Relaxed point defects in CuGe64 (R-3m)

Each is one defect in a periodic cell, named by the atoms that it adds and removes. Nearby atoms may have rearranged, and its site needn't be the most stable one. Unless it was free, the lattice is the bulk crystal's, which may come from another functional.

One interstitial N atom (CuGe64N), relaxed in r2SCAN with the lattice free:
66
Lattice="-8.033 4.7178 6.5972 -8.033 -4.7178 -6.5972 0 -9.3427 6.5316" pbc="T T T"
Cu -8.042 -4.907 -5.904
N -8.042 -5.589 -4.097
Ge -8.042 -7.372 -3.979
Ge -10.127 -3.321 -3.652
Ge -5.957 -3.321 -3.652
Ge -8.042 -4.292 -2.858
Ge -8.042 -11.707 -0.464
Ge -10.043 -8.21 -0.471
Ge -6.041 -8.21 -0.471
Ge -8.042 -4.694 -0.453
Ge -14.07 -1.235 -0.454
Ge -2.014 -1.235 -0.454
Ge -12.066 -4.686 -0.438
Ge -4.018 -4.686 -0.438
Ge -10.062 -1.149 -0.42
Ge -6.022 -1.149 -0.42
Ge -8.042 -2.36 0.336
Ge -8.042 -9.366 0.381
Ge -10.053 -5.867 0.353
Ge -6.031 -5.867 0.353
Ge -12.056 -2.35 0.406
Ge -4.028 -2.35 0.406
Ge -12.099 -9.294 2.796
Ge -8.042 -9.299 2.844
Ge -3.985 -9.294 2.796
Ge -14.077 -5.858 2.826
Ge -2.007 -5.858 2.826
Ge -10.061 -5.818 2.819
Ge -6.024 -5.818 2.819
Ge -8.042 -2.358 2.776
Ge -12.092 -2.302 2.867
Ge -3.992 -2.302 2.867
Ge -10.064 1.194 2.858
Ge -6.02 1.194 2.858
Ge -8.042 -0.039 3.542
Ge -12.076 -6.993 3.616
Ge -8.042 -6.967 3.648
Ge -4.008 -6.993 3.616
Ge -10.064 -3.48 3.641
Ge -6.02 -3.48 3.641
Ge -10.11 -10.376 3.659
Ge -5.974 -10.376 3.659
Ge -14.064 -3.553 3.663
Ge -2.02 -3.553 3.663
Ge -12.074 0.046 3.7
Ge -4.011 0.046 3.7
Ge -8.042 -0.198 5.957
Ge -12.053 -7 6.08
Ge -8.042 -6.99 6.116
Ge -4.031 -7 6.08
Ge -10.062 -3.513 6.11
Ge -6.023 -3.513 6.11
Ge -8.042 2.055 6.781
Ge -10.055 -8.163 6.932
Ge -6.03 -8.163 6.932
Ge -12.07 -4.67 6.933
Ge -8.042 -4.659 6.943
Ge -4.014 -4.67 6.933
Ge -10.062 -1.192 6.949
Ge -6.022 -1.192 6.949
Ge -14.033 -8.149 6.998
Ge -2.052 -8.149 6.998
Ge -8.042 -4.643 9.412
Ge -10.052 -5.809 10.217
Ge -6.032 -5.809 10.217
Ge -8.042 -2.318 10.256
